Relaxed surfaces of Ho5Ni4Ge6Li4 (P4/mbm)

Miller indices refer to the conventional cell with roughly a = 12.6 Å, c = 4.2 Å. A slab's termination, or an adsorbate's site, needn't be the most stable one. Unless it was free, the lattice is the bulk crystal's, which may come from another functional.

A (001) slab (36 Ge, 30 Ho, 24 Li and 24 Ni atoms), relaxed in r2SCAN with the first 38 atoms held:
114
Lattice="12.4714 0 0 0 12.4714 0 0 0 25.9666" pbc="T T F"
Ho 0 0 11.921
Ni 9.438 0.38 11.921
Ge 7.111 0.875 11.921
Ge 2.494 1.871 11.921
Ge 10.6 2.494 11.921
Ni 0.38 3.034 11.921
Ni 6.616 3.202 11.921
Ge 4.365 3.742 11.921
Ge 8.73 4.365 11.921
Ge 0.875 5.361 11.921
Ni 3.202 5.856 11.921
Ho 6.236 6.236 11.921
Ni 9.27 6.616 11.921
Ge 11.597 7.111 11.921
Ge 3.742 8.107 11.921
Ge 8.107 8.73 11.921
Ni 5.856 9.27 11.921
Ni 12.092 9.438 11.921
Ge 1.871 9.978 11.921
Ge 9.978 10.6 11.921
Ge 5.361 11.597 11.921
Ni 3.034 12.092 11.921
Li 1.968 0.603 14.046
Ho 4.901 1.334 14.046
Li 11.868 1.968 14.046
Ho 8.505 2.269 14.046
Ho 2.269 3.967 14.046
Li 5.633 4.268 14.046
Ho 11.137 4.901 14.046
Li 8.204 5.633 14.046
Li 4.268 6.839 14.046
Ho 1.334 7.57 14.046
Li 6.839 8.204 14.046
Ho 10.202 8.505 14.046
Ho 3.967 10.202 14.046
Li 0.603 10.503 14.046
Ho 7.57 11.137 14.046
Li 10.503 11.868 14.046
Ho 0 0 7.269
Ho 6.236 6.236 7.269
Ge 2.469 1.823 7.624
Ge 10.649 2.469 7.624
Ge 4.413 3.767 7.624
Ge 8.704 4.413 7.624
Ge 3.767 8.058 7.624
Ge 8.058 8.704 7.624
Ge 1.823 10.003 7.624
Ge 10.003 10.649 7.624
Ge 7.083 0.847 7.701
Ge 0.847 5.389 7.701
Ge 11.625 7.083 7.701
Ge 5.389 11.625 7.701
Ni 9.42 0.425 7.756
Ni 0.425 3.052 7.756
Ni 6.661 3.184 7.756
Ni 3.184 5.811 7.756
Ni 9.287 6.661 7.756
Ni 5.811 9.287 7.756
Ni 12.047 9.42 7.756
Ni 3.052 12.047 7.756
Li 1.934 0.469 9.746
Li 12.002 1.934 9.746
Li 5.767 4.301 9.746
Li 8.17 5.767 9.746
Li 4.301 6.705 9.746
Li 6.705 8.17 9.746
Li 0.469 10.537 9.746
Li 10.537 12.002 9.746
Ho 8.509 2.273 9.776
Ho 2.273 3.962 9.776
Ho 10.198 8.509 9.776
Ho 3.962 10.198 9.776
Ho 4.874 1.361 9.857
Ho 11.11 4.874 9.857
Ho 1.361 7.597 9.857
Ho 7.597 11.11 9.857
Ge 7.117 0.882 16.021
Ge 0.882 5.354 16.021
Ge 11.59 7.117 16.021
Ge 5.354 11.59 16.021
Ge 2.422 1.903 16.235
Ge 10.569 2.422 16.235
Ge 4.333 3.814 16.235
Ge 8.658 4.333 16.235
Ge 3.814 8.139 16.235
Ge 8.139 8.658 16.235
Ge 1.903 10.049 16.235
Ge 10.049 10.569 16.235
Ho 0 0 16.382
Ni 9.415 0.324 16.396
Ni 0.324 3.057 16.396
Ni 6.56 3.179 16.396
Ni 3.179 5.912 16.396
Ho 6.236 6.236 16.382
Ni 9.292 6.56 16.396
Ni 5.912 9.292 16.396
Ni 12.148 9.415 16.396
Ni 3.057 12.148 16.396
Ho 4.888 1.348 17.852
Ho 11.124 4.888 17.852
Ho 1.348 7.583 17.852
Ho 7.583 11.124 17.852
Ho 8.411 2.176 18.215
Ho 2.176 4.06 18.215
Ho 10.296 8.411 18.215
Ho 4.06 10.296 18.215
Li 1.91 0.737 18.717
Li 11.735 1.91 18.717
Li 5.499 4.326 18.717
Li 8.146 5.499 18.717
Li 4.326 6.973 18.717
Li 6.973 8.146 18.717
Li 0.737 10.562 18.717
Li 10.562 11.735 18.717

A (311) slab (48 Ge, 40 Ho, 32 Li and 32 Ni atoms), relaxed in r2SCAN with the first 56 atoms held:
152
Lattice="13.1759 0 0 -4.1139 17.3558 0 0 0 27.0301" pbc="T T F"
Ho 6.229 6.434 11.411
Ni 6.679 16.256 11.493
Ge -0.572 6.097 11.636
Ni -2.614 11.6 11.591
Ho -1.045 9.053 11.676
Ge 1.245 13.416 11.664
Ge 1.389 0.303 11.925
Ho 2.366 10.533 11.861
Li 5.142 11.716 12.033
Li 8.868 13.466 12.106
Ge 3.56 7.524 12.214
Ho -1.532 14.65 12.278
Ge 5.52 1.729 12.503
Ge -0.411 11.766 12.475
Ni 3.448 13.583 12.548
Ho 1.879 16.13 12.463
Ni 7.331 8.927 12.646
Ho 11.895 1.393 12.728
Ni 3.519 0.42 12.822
Ge 9.462 9.82 12.792
Ge 8.68 15.894 12.792
Ge 9.89 3.481 12.881
Li 4.337 3.922 12.945
Ho 9.639 6.571 12.896
Ni 12.093 4.359 13.076
Li 1.903 2.364 13.298
Ho 1.788 5.312 13.515
Ho 6.319 13.99 13.515
Li 5.063 16.668 13.452
Li 7.576 11.313 13.578
Li 1.674 8.261 13.732
Ni 4.66 6.266 13.954
Ho 7.113 4.054 14.134
Li -0.76 6.703 14.085
Ge 6.863 7.144 14.149
Ge 7.291 0.805 14.238
Ni 0.058 10.205 14.208
Ge 3.959 12.086 14.238
Ho 4.857 9.232 14.302
Ni 9.422 1.698 14.384
Ge -1.943 8.896 14.527
Ni 9.191 14.398 14.482
Ho -2.416 11.851 14.567
Ge -0.126 16.214 14.555
Ge 0.017 3.101 14.816
Ho 0.995 13.331 14.752
Li 3.771 14.515 14.924
Li 7.496 16.264 14.997
Ge 2.188 10.322 15.106
Ho 1.211 0.092 15.169
Ho 4.622 1.572 15.354
Ge 4.149 4.527 15.394
Ge -1.782 14.564 15.366
Ni 2.077 16.381 15.439
Ni 5.96 11.725 15.537
Ho 10.524 4.191 15.619
Li 4.289 2.758 7.563
Li 8.489 12.666 7.552
Ho 0.772 16.337 7.77
Li 1.825 0.914 8.069
Li 6.521 9.312 8.239
Ge 9.605 1.76 8.395
Ni 7.66 0.576 8.469
Ge 6.627 6.632 8.488
Ho 7.538 3.711 8.637
Ge 5.995 12.634 8.609
Ni 2.676 4.535 8.727
Ge 0.764 3.292 8.788
Ge 2.563 10.74 8.763
Ho 5.633 15.983 8.802
Ho 0.466 6.181 8.945
Li 10.34 10.43 8.949
Ge -1.426 14.824 8.942
Ni -1.212 8.64 9.11
Ge 4.912 4.843 9.197
Ho 3.784 7.955 9.264
Ge 0.989 9.067 9.485
Ho -0.167 12.035 9.546
Ni 4.772 10.857 9.631
Ho 3.243 13.31 9.567
Ni 7.851 13.745 9.56
Ge 2.781 16.167 9.633
Ni 8.637 5.995 9.716
Ge 10.808 6.74 9.737
Ge -3.068 13.052 9.786
Li 5.706 1.092 9.886
Ni 0.737 14.884 9.88
Ho 9.124 16.014 9.892
Ge 11.261 0.803 9.981
Ho 11.033 3.788 10.066
Ni 0.359 1.516 10.179
Li -0.86 16.882 10.316
Li 8.892 8.386 10.41
Ho 3.195 2.478 10.519
Ho 7.75 11.173 10.603
Li 5.942 13.683 10.82
Li 3.114 5.444 10.889
Ni 5.989 3.459 11.008
Ni 1.436 7.46 11.237
Ho 8.446 1.286 11.299
Li 0.645 3.86 11.254
Ge 8.184 4.345 11.323
Ge 5.468 9.307 11.256
Ge 4.462 15.438 11.455
Ge 8.136 12.609 15.627
Ge 8.598 6.296 15.686
Ge 11.34 1.341 15.764
Li 0.071 5.263 15.809
Ho 8.296 9.319 15.75
Li 2.859 6.63 15.852
Ni 2.073 3.336 15.977
Ni 10.833 7.153 16.048
Li 6.305 14.118 16.401
Ho 4.864 16.857 16.432
Li 7.968 2.251 16.485
Ho 0.424 8.118 16.463
Ni 3.231 9.052 16.827
Ho 5.756 6.799 16.913
Li 0.419 11.125 16.931
Ge 5.963 3.809 17.015
Ge 5.465 9.861 17.033
Li -2.088 9.658 17.084
Ho 3.567 12.074 17.128
Ni -1.236 13.119 17.094
Ni 8.078 4.646 17.287
Ge 2.566 15.021 17.26
Ho 9.335 14.697 17.398
Ni 7.978 17.231 17.395
Ho -0.352 16.03 17.486
Ge 2.707 1.559 17.571
Ho -0.068 2.771 17.745
Ge 10.04 11.898 17.681
Ni 1.103 5.625 17.773
Ge -1.268 5.809 17.882
Ge 0.891 13.349 17.874
Li 6.476 0.227 17.974
Ni 4.687 14.6 18.046
Ni 4.95 2.052 18.102
Ho 3.318 4.352 18.232
Ge 2.755 7.243 18.243
Ge -3.019 17.246 18.247
Ni 9.004 9.964 18.337
Ho 7.16 11.849 18.256
Ho 9.279 6.956 18.356
Ge 6.695 15.595 18.43
Li 10.297 1.387 18.572
Ge 10.065 4.016 18.597
Ge 7.078 8.773 18.689
Ho 7.407 3.12 19.3
Li 4.474 8.849 19.253
Li 0.465 6.932 19.677
Li 4.382 16.428 19.678

A (321) slab (48 Ge, 40 Ho, 32 Li and 32 Ni atoms), relaxed in r2SCAN with the first 59 atoms held:
152
Lattice="15.0933 0 0 -7.1825 16.3267 0 0 0 25.9661" pbc="T T F"
Ge 9.123 13.512 11.157
Ge 3.845 15.747 11.294
Ni 5.265 1.163 11.413
Ho 10.21 2.408 11.407
Ge 9.457 5.575 11.426
Ge -1.307 10.053 11.506
Li 3.821 11.484 11.506
Ho 6.194 14.055 11.452
Ho -4.33 10.734 11.6
Ge 7.577 11.403 11.56
Ho 5.517 9.067 11.694
Ge 3.456 6.731 11.829
Ho 0.27 7.399 11.788
Ho 4.839 4.079 11.937
Li 7.212 6.649 11.882
Ge -2.753 8.081 11.883
Ni 12.951 0.644 11.976
Ge 1.576 12.558 11.963
Ho 0.823 15.726 11.981
Ge 7.188 2.387 12.095
Ge 1.91 4.622 12.231
Ho -1.352 12.758 12.548
Ni -4.11 13.917 12.474
Li 2.693 9.024 12.578
Ni 3.436 13.789 12.583
Ge -2.364 15.574 12.633
Li -6.12 15.508 12.705
Ni 0.616 10.521 12.827
Li 3.187 1.158 12.93
Ho 0.364 2.037 13.036
Li 12.634 2.916 13.141
Ni 8.023 9.88 13.245
Ge 11.003 4.826 13.438
Li -0.335 4.893 13.367
Ni 5.203 6.611 13.489
Ho 9.991 7.642 13.524
Li 5.946 11.376 13.493
Ni -2.344 6.483 13.597
Ge 6.729 15.778 13.84
Ge 8.634 1.687 13.977
Ni 2.871 3.43 14.096
Ho 7.816 4.675 14.09
Ge 7.063 7.842 14.109
Ho 3.8 16.322 14.135
Ge -3.701 12.32 14.189
Ge 5.183 13.669 14.243
Li 1.427 13.751 14.189
Ho 8.369 13.001 14.283
Ho 3.122 11.334 14.377
Ge 1.062 8.998 14.512
Ho -2.125 9.666 14.471
Ho 2.445 6.345 14.619
Li 4.818 8.916 14.565
Ge 9.946 10.347 14.565
Ge -0.818 14.825 14.646
Ho 5.611 1.666 14.664
Ni 10.556 2.911 14.659
Ge 4.794 4.654 14.778
Ge -0.484 6.889 14.914
Li 10.838 7.045 7.46
Li -4.907 14.613 7.472
Li 4.804 0.25 7.824
Ho -1.608 13.112 7.779
Ge 0.666 0.294 8.171
Ni 2.416 1.76 8.403
Ho -0.138 3.046 8.369
Ge 12.115 3.157 8.441
Ni 12.558 5.469 8.385
Ge -3.706 11.173 8.396
Li 6.447 9.417 8.552
Ge 9.831 9.184 8.745
Ge 6.056 13.592 8.662
Ni 10.174 2.065 8.796
Ge 0.925 7.899 8.828
Ho 8.47 11.936 8.832
Ho 12.608 0.217 8.905
Li 10.091 4.525 9.03
Ge -0.379 5.897 9.045
Ni 0.413 15.193 9.037
Ge 5.815 4.572 9.124
Ho 8.102 6.525 9.054
Ho -2.077 8.588 9.09
Ge 2.398 16.269 9.14
Ni 8.127 14.657 9.231
Ho 7.329 1.908 9.305
Ge 4.387 2.408 9.44
Ho 2.529 5.34 9.388
Ge 4.004 10.148 9.463
Ho 3.187 13.495 9.474
Li 5.083 6.957 9.633
Ni 5.786 11.545 9.842
Ni -1.806 11.572 9.78
Ho 1.089 10.436 9.938
Ge 0.129 13.136 9.912
Li -3.8 13.211 9.883
Ni 2.874 8.215 10.107
Li -1.631 15.035 10.213
Ho -4.335 16.107 10.248
Ni 10.5 7.502 10.303
Li -0.042 0.539 10.58
Li 2.15 2.604 10.696
Ni 7.684 4.293 10.679
Ge 13.454 2.558 10.79
Ni 0.091 4.298 10.838
Li 8.373 9.018 10.799
Ho 12.449 5.36 10.903
Ho -3.82 15.055 15.163
Ni -6.55 16.112 15.236
Ge 2.365 1.525 15.288
Li 0.259 11.424 15.251
Li 13.701 1.469 15.406
Ni 0.974 16.095 15.366
Li 0.799 3.568 15.468
Ni -1.869 12.929 15.741
Ho 13.014 4.289 15.797
Li 10.361 5.516 15.844
Ni 5.741 12.191 15.976
Ho 7.529 9.951 16.127
Ni 2.845 8.856 16.239
Ni 10.474 8.905 16.289
Li -2.637 7.207 16.431
Ge 8.628 7.333 16.363
Li 3.522 13.495 16.365
Ge 11.437 1.687 16.627
Ho 5.509 6.899 16.586
Ge 4.623 10.251 16.615
Ni 8.182 5.125 16.728
Ho 6.088 15.05 16.689
Ho 8.48 2.136 16.751
Ni 0.491 5.777 16.857
Ge 6.196 4.113 16.958
Ho -4.386 11.905 16.99
Ho 0.551 13.911 17.039
Ge -6.094 14.505 17.012
Li -1.472 15.866 17.018
Ge 2.844 15.856 16.966
Ho 3.197 3.867 17.181
Ho 0.192 8.514 17.231
Ge 7.698 12.501 17.235
Ni 5.653 1.983 17.288
Ge 2.59 6.813 17.408
Ge -1.101 11.359 17.396
Ge -2.701 9.458 17.489
Li 2.2 11.046 17.499
Ge 3.699 0.921 17.633
Ho 0.867 1.019 17.714
Ni 13.387 2.383 17.679
Ni -3.945 14.943 17.687
Ge 0.143 3.752 17.875
Li 10.981 3.84 18.191
Li -1.422 5.624 18.711
Li -2.196 13.437 18.668

A (100) slab (12 Ge, 10 Ho, 8 Li and 8 Ni atoms), relaxed in r2SCAN:
38
Lattice="4.2507 0 0 0 12.4714 0 0 0 27.6433" pbc="T T F"
Li 2.125 6.003 7.732
Ge 0 4.695 8.503
Ho 2.125 2.7 8.642
Ge 0 9.313 8.724
Ni 0 7.048 8.825
Ho 2.125 11.247 9.162
Ge 0 0.844 9.51
Li 2.125 8.073 9.754
Ni 0 3.051 10.434
Ni 0 8.96 11.006
Ho 0 6.054 11.07
Ge 0 11.41 11.328
Li 2.125 4.125 11.393
Ho 2.125 1.168 11.886
Ge 0 3.586 12.695
Ho 2.125 9.986 12.765
Li 2.125 6.584 12.985
Ge 0 7.929 13.31
Ni 0 11.899 13.655
Ni 0 5.663 13.988
Ge 0 1.694 14.333
Li 2.125 0.348 14.658
Ho 2.125 3.75 14.879
Ge 0 9.822 14.948
Ho 2.125 7.404 15.757
Ge 0 5.174 16.316
Li 2.125 10.361 16.25
Ni 0 2.725 16.637
Ho 0 12.289 16.574
Ni 0 9.286 17.209
Li 2.125 1.837 17.889
Ge 0 7.08 18.134
Ho 2.125 5.012 18.482
Ni 0 0.812 18.819
Ge 0 3.077 18.919
Ho 2.125 8.936 19.002
Ge 0 10.931 19.14
Li 2.125 12.239 19.911

A (111) slab (36 Ge, 30 Ho, 24 Li and 24 Ni atoms), relaxed in r2SCAN with the first 49 atoms held:
114
Lattice="13.1759 0 0 1.3713 13.1043 0 0 0 27.3851" pbc="T T F"
Ho 12.382 5.219 11.499
Ni 4.171 7.006 11.494
Ni 1.5 9.972 11.494
Ni 10.793 0.379 11.728
Ni 7.403 4.143 11.728
Li 3.275 1.651 11.805
Li 9.256 9.637 11.805
Ge 6.302 6.27 12.02
Ge 14.165 12.168 12.02
Ge 3.703 9.27 12.057
Ho 7.364 12.569 12.073
Li 1.983 4.233 12.175
Li 11.69 8.084 12.175
Ge 11.261 2.545 12.594
Ge 9.605 4.383 12.594
Li 5.708 2.695 13.013
Li 10.548 11.949 13.013
Ho 1.698 7.464 13.115
Ge 5.359 10.762 13.131
Ge 1.389 0.658 13.169
Ge 8.073 7.865 13.169
Li 4.416 5.277 13.384
Li 12.982 10.395 13.384
Ni 13.464 2.785 13.461
Ni 10.074 6.549 13.461
Ho 8.485 1.709 13.689
Ni 7.562 10.06 13.694
Ni 4.891 13.026 13.694
Ge 0.799 4.874 14.318
Ge 12.204 6.84 14.318
Ho 11.895 0.462 14.509
Ho 3.16 2.846 14.509
Ho 7.6 5.231 14.509
Ho 5.108 7.996 14.509
Ho 10.433 9.398 14.509
Ho 2.582 10.801 14.509
Ge 5.52 0.819 14.7
Ge 8.662 11.957 14.7
Ho 11.011 3.984 15.328
Ni 2.8 5.771 15.324
Ni 13.305 8.736 15.324
Li 1.903 0.416 15.634
Ni 6.031 2.907 15.557
Li 7.885 8.402 15.634
Ni 10.793 12.248 15.557
Ge 4.931 5.034 15.849
Ge 12.794 10.932 15.849
Ge 2.332 8.035 15.886
Ho 5.993 11.333 15.902
Li 4.444 2.589 7.67
Li 10.311 10.702 7.67
Li 3.376 5.384 7.975
Li 12.98 9.349 7.975
Ho 13.376 6.115 8.302
Ho 6.977 0.35 8.497
Li 10.751 0.234 8.64
Li 7.254 4.116 8.64
Ge 12.278 3.476 8.86
Ge 10.638 5.297 8.86
Li 5.884 6.642 9.201
Li 1.316 11.713 9.201
Ge 2.692 2.012 9.49
Ho 3.021 8.656 9.46
Ge 9.555 9.02 9.49
Ge 6.418 11.716 9.48
Ni 1.391 4.013 9.55
Ni 11.41 7.518 9.55
Ni 4.812 1.075 9.789
Ni 8.844 11.226 9.789
Ho 9.722 2.823 10.212
Ge 2.232 6.057 10.402
Ge 13.53 8.142 10.402
Ho 4.624 4.144 10.484
Ho 11.877 10.72 10.484
Ge 8.748 0.014 10.686
Ge 6.827 2.147 10.686
Ho 13.266 1.691 10.767
Ho 8.965 6.466 10.767
Ho 6.529 9.246 10.911
Ho 3.973 12.084 10.911
Li 0.556 2.809 15.953
Li 10.125 6.813 15.953
Ge 9.898 1.311 16.496
Ge 8.236 3.155 16.496
Li 4.141 1.387 16.789
Li 9.084 10.527 16.789
Ho 13.503 6.229 16.882
Ho 7.078 0.442 17.22
Li 2.729 4.037 17.158
Ge 6.731 6.588 17.215
Li 11.573 8.846 17.158
Ge 4.06 9.592 17.187
Ge 1.351 12.561 17.215
Ni 12.099 1.563 17.289
Ni 8.716 5.318 17.289
Ni 6.303 8.865 17.465
Ni 3.57 11.898 17.465
Ho 3.849 6.796 18.127
Ho 1.258 9.673 18.127
Ge 12.635 3.609 18.157
Ho 5.964 3.844 18.22
Ge 10.806 5.639 18.157
Ho 11.717 12.084 18.22
Ge 7.335 10.758 18.577
Ge 5.561 12.727 18.577
Ho 1.593 1.517 18.703
Ho 8.948 7.978 18.703
Ni 4.198 1.914 19.094
Ni 1.194 4.883 19.142
Ni 12.255 7.231 19.142
Ni 9.614 10.529 19.094
Ge 1.347 7.148 19.536
Ge 3.311 4.019 19.556
Ge 11.616 9.427 19.556

A (201) slab (36 Ge, 30 Ho, 24 Li and 24 Ni atoms), relaxed in r2SCAN with the first 46 atoms held:
114
Lattice="12.4714 0 0 0 15.0933 0 0 0 26.9379" pbc="T T F"
Li 10.503 3.093 11.475
Ge 10.6 6.849 11.486
Li 8.204 10.64 11.475
Ge 8.107 14.396 11.486
Ge 2.494 6.334 11.837
Ge 3.742 13.881 11.837
Ho 7.57 2.489 11.887
Ho 11.137 10.035 11.887
Li 0.603 1.965 12.243
Li 5.633 9.512 12.243
Ho 3.967 1.716 12.413
Ge 7.111 5.511 12.398
Ho 2.269 9.263 12.413
Ge 11.597 13.058 12.398
Ni 9.438 5.102 12.677
Ni 9.27 12.649 12.677
Ho 0 4.788 12.891
Ho 6.236 12.335 12.891
Ni 3.034 4.475 13.105
Ni 3.202 12.021 13.105
Ho 10.202 0.314 13.369
Ge 5.361 4.065 13.384
Ho 8.505 7.86 13.369
Ge 0.875 11.612 13.384
Li 6.839 0.065 13.539
Li 11.868 7.612 13.539
Ge 9.978 3.242 13.945
Ho 4.901 7.088 13.896
Ge 8.73 10.789 13.945
Ho 1.334 14.635 13.896
Ge 1.871 2.728 14.296
Li 1.968 6.484 14.308
Ge 4.365 10.274 14.296
Li 4.268 14.03 14.308
Ni 12.092 2.282 14.6
Ni 6.616 9.828 14.6
Ni 5.856 2.143 14.695
Ni 0.38 9.689 14.695
Ge 8.107 1.696 14.999
Li 10.503 5.487 14.987
Ge 10.6 9.243 14.999
Li 8.204 13.034 14.987
Ge 3.742 1.182 15.349
Ge 2.494 8.729 15.349
Ho 7.57 4.883 15.399
Ho 11.137 12.43 15.399
Ni 0.336 4.879 7.878
Ni 5.899 12.426 7.878
Ge 10.676 4.222 8.179
Ge 8.031 11.769 8.179
Ge 2.287 3.895 8.393
Ge 3.949 11.441 8.393
Ho 7.597 0.363 8.808
Ho 11.11 7.91 8.808
Ge 7.002 3.312 8.959
Ho 2.127 6.838 9.002
Ge 11.706 10.858 8.959
Ho 4.109 14.385 9.002
Ho 12.466 1.978 9.097
Ho 6.241 9.525 9.097
Ni 9.277 2.727 9.23
Ni 9.43 10.273 9.23
Ni 2.955 2.103 9.61
Ni 3.28 9.65 9.61
Ge 5.279 1.811 9.818
Ge 0.957 9.358 9.818
Ho 8.537 5.449 9.901
Ho 10.17 12.996 9.901
Li 11.994 5.176 10.053
Li 6.713 12.722 10.053
Ge 10.032 0.814 10.352
Ge 8.675 8.36 10.352
Ho 4.883 4.787 10.496
Ho 1.353 12.334 10.496
Ge 1.862 0.28 10.635
Ge 4.374 7.827 10.635
Li 1.965 3.929 10.893
Li 4.271 11.476 10.893
Ni 0.369 7.376 11.099
Ni 6.596 7.439 11.093
Ni 5.866 14.923 11.099
Ni 12.111 14.986 11.093
Li 0.943 4.597 15.514
Li 5.293 12.144 15.514
Ge 11.591 0.294 15.869
Ho 3.957 4.114 15.934
Ge 7.116 7.841 15.869
Ho 2.279 11.66 15.934
Ni 9.491 7.521 16.226
Ni 9.216 15.068 16.226
Ni 3.094 6.774 16.52
Ni 3.142 14.321 16.52
Ho 0.031 7.425 16.61
Ho 6.205 14.972 16.61
Ho 10.225 2.706 16.755
Ho 8.482 10.253 16.755
Ho 1.321 1.877 16.989
Ho 4.915 9.423 16.989
Ge 5.429 6.361 17.074
Ge 0.807 13.907 17.074
Ni 11.86 4.731 17.231
Ni 6.848 12.278 17.231
Ge 9.711 5.535 17.538
Ge 8.996 13.082 17.538
Ge 1.695 4.994 17.771
Ge 4.541 12.541 17.771
Li 7.81 7.136 18.2
Li 10.897 14.683 18.2
Li 7.121 4.446 18.344
Li 11.586 11.993 18.344
Li 3.639 6.097 18.899
Li 2.596 13.643 18.899
Li 12.031 5.231 19.439
Li 6.676 12.777 19.439

A (201) slab (60 Ge, 50 Ho, 40 Li and 40 Ni atoms), relaxed in r2SCAN with the first 46 atoms held:
190
Lattice="12.4714 0 0 0 15.0933 0 0 0 33.9624" pbc="T T F"
Ge 8.107 1.696 14.999
Li 10.503 5.487 14.987
Ge 10.6 9.243 14.999
Li 8.204 13.034 14.987
Ge 3.742 1.182 15.349
Ge 2.494 8.729 15.349
Ho 7.57 4.883 15.399
Ho 11.137 12.43 15.399
Li 0.603 4.359 15.756
Li 5.633 11.906 15.756
Ge 11.597 0.359 15.911
Ho 3.967 4.111 15.925
Ge 7.111 7.905 15.911
Ho 2.269 11.657 15.925
Ni 9.438 7.496 16.189
Ni 9.27 15.043 16.189
Ho 0 7.183 16.403
Ho 6.236 14.729 16.403
Ni 3.034 6.869 16.617
Ni 3.202 14.415 16.617
Ho 10.202 2.708 16.881
Ge 5.361 6.46 16.896
Ho 8.505 10.255 16.881
Ge 0.875 14.006 16.896
Li 6.839 2.459 17.051
Li 11.868 10.006 17.051
Ho 1.334 1.936 17.408
Ho 4.901 9.482 17.408
Ge 9.978 5.636 17.457
Ge 8.73 13.183 17.457
Li 4.268 1.331 17.82
Ge 1.871 5.122 17.808
Li 1.968 8.878 17.82
Ge 4.365 12.669 17.808
Ni 12.092 4.676 18.112
Ni 6.616 12.222 18.112
Ni 5.856 4.537 18.207
Ni 0.38 12.084 18.207
Li 8.204 0.335 18.499
Ge 8.107 4.091 18.511
Li 10.503 7.881 18.499
Ge 10.6 11.637 18.511
Ge 3.742 3.576 18.862
Ho 7.57 7.277 18.911
Ge 2.494 11.123 18.862
Ho 11.137 14.824 18.911
Ni 0.363 4.883 7.856
Ni 5.872 12.43 7.856
Ge 10.716 4.225 8.234
Ge 7.991 11.772 8.234
Ge 2.312 3.929 8.431
Ge 3.924 11.475 8.431
Ho 7.612 0.366 8.867
Ho 11.095 7.913 8.867
Ho 0.053 1.946 8.999
Ge 7.029 3.303 9.007
Ho 2.128 6.869 8.993
Ho 6.183 9.493 8.999
Ge 11.678 10.849 9.007
Ho 4.108 14.416 8.993
Ni 9.286 2.703 9.19
Ni 9.422 10.249 9.19
Ni 2.974 2.107 9.602
Ni 3.261 9.654 9.602
Ge 5.297 1.832 9.848
Ge 0.939 9.379 9.848
Ho 8.554 5.45 9.916
Ho 10.153 12.997 9.916
Li 12.117 5.204 10.059
Li 6.59 12.751 10.059
Ge 10.076 0.803 10.323
Ge 8.631 8.35 10.323
Ho 4.867 4.803 10.508
Ho 1.368 12.35 10.508
Ge 1.887 0.272 10.615
Ge 4.348 7.819 10.615
Li 1.966 3.865 10.947
Li 4.27 11.412 10.947
Ni 6.573 7.405 11.025
Ni 12.134 14.951 11.025
Ni 0.341 7.4 11.111
Ni 5.894 14.947 11.111
Li 10.566 3.131 11.263
Li 8.141 10.678 11.263
Ge 10.611 6.809 11.544
Ge 8.096 14.355 11.544
Ge 2.402 6.324 11.832
Ge 3.834 13.871 11.832
Ho 7.602 2.574 12.02
Ho 11.105 10.12 12.02
Li 0.511 1.883 12.13
Li 5.725 9.43 12.13
Ho 3.983 1.709 12.416
Ge 7.101 5.55 12.414
Ho 2.253 9.255 12.416
Ge 11.606 13.097 12.414
Ni 9.414 5.1 12.687
Ni 9.293 12.646 12.687
Ho 12.452 4.76 12.95
Ho 6.255 12.306 12.95
Ni 3.028 4.511 13.109
Ni 3.208 12.057 13.109
Ho 10.204 0.313 13.372
Ge 5.341 4.088 13.399
Ho 8.503 7.86 13.372
Ge 0.895 11.634 13.399
Li 6.825 0.072 13.548
Li 11.882 7.619 13.548
Ge 10.019 3.225 13.879
Ho 4.898 7.114 13.931
Ge 8.688 10.771 13.879
Ho 1.338 14.661 13.931
Ge 1.861 2.732 14.217
Ge 4.375 10.279 14.217
Li 1.969 6.49 14.314
Li 4.266 14.036 14.314
Ni 12.104 2.27 14.578
Ni 6.604 9.816 14.578
Ni 5.854 2.148 14.681
Ni 0.382 9.695 14.681
Li 0.509 6.698 19.313
Li 5.727 14.244 19.313
Ge 11.611 2.759 19.372
Ho 3.973 6.52 19.405
Ge 7.096 10.305 19.372
Ho 2.263 14.067 19.405
Ni 9.276 2.34 19.735
Ni 9.431 9.887 19.735
Ho 6.262 2.055 19.907
Ho 12.445 9.601 19.907
Ni 3.222 1.784 20.23
Ni 3.014 9.331 20.23
Ge 0.896 1.293 20.382
Ho 10.177 5.083 20.393
Ge 5.34 8.839 20.382
Ho 8.53 12.63 20.393
Li 6.917 4.859 20.67
Li 11.79 12.406 20.67
Ge 8.697 0.438 20.938
Ge 10.01 7.985 20.938
Ho 1.394 4.285 20.95
Ho 4.841 11.832 20.95
Li 4.435 4.066 21.216
Ge 1.921 7.447 21.206
Li 1.801 11.612 21.216
Ge 4.315 14.994 21.206
Ni 5.84 6.931 21.754
Ni 0.396 14.477 21.754
Ni 12.129 7.192 21.873
Ni 6.578 14.739 21.873
Li 8.096 2.713 22.031
Li 10.611 10.26 22.031
Ho 11.035 2.058 22.154
Ge 8.036 6.522 22.195
Ho 7.672 9.605 22.154
Ge 10.671 14.069 22.195
Li 4.901 1.993 22.357
Li 1.335 9.539 22.357
Ge 3.794 6.001 22.583
Ge 2.442 13.548 22.583
Ge 11.587 5.03 22.849
Ge 7.12 12.577 22.849
Ho 2.178 1.315 22.973
Ho 4.057 8.862 22.973
Ni 9.202 4.713 23.225
Ni 9.505 12.259 23.225
Ni 3.135 3.942 23.502
Ni 3.1 11.489 23.502
Ho 6.216 4.539 23.711
Ho 0.02 12.086 23.711
Ni 6.702 1.694 23.833
Ho 10.173 7.39 23.824
Ni 12.005 9.241 23.833
Ho 8.535 14.937 23.824
Ho 1.319 6.716 23.99
Ho 4.917 14.263 23.99
Ge 0.779 3.587 24.085
Ge 5.456 11.134 24.085
Ge 8.835 2.707 24.453
Ge 9.872 10.254 24.453
Ge 4.506 2.179 24.751
Ge 1.73 9.726 24.751
Li 11.569 1.487 25.093
Li 7.138 9.033 25.093
Li 10.824 4.169 25.168
Li 7.883 11.716 25.168
Li 2.592 3.313 25.899
Li 3.644 10.86 25.899
Li 6.741 2.244 26.155
Li 11.966 9.791 26.155
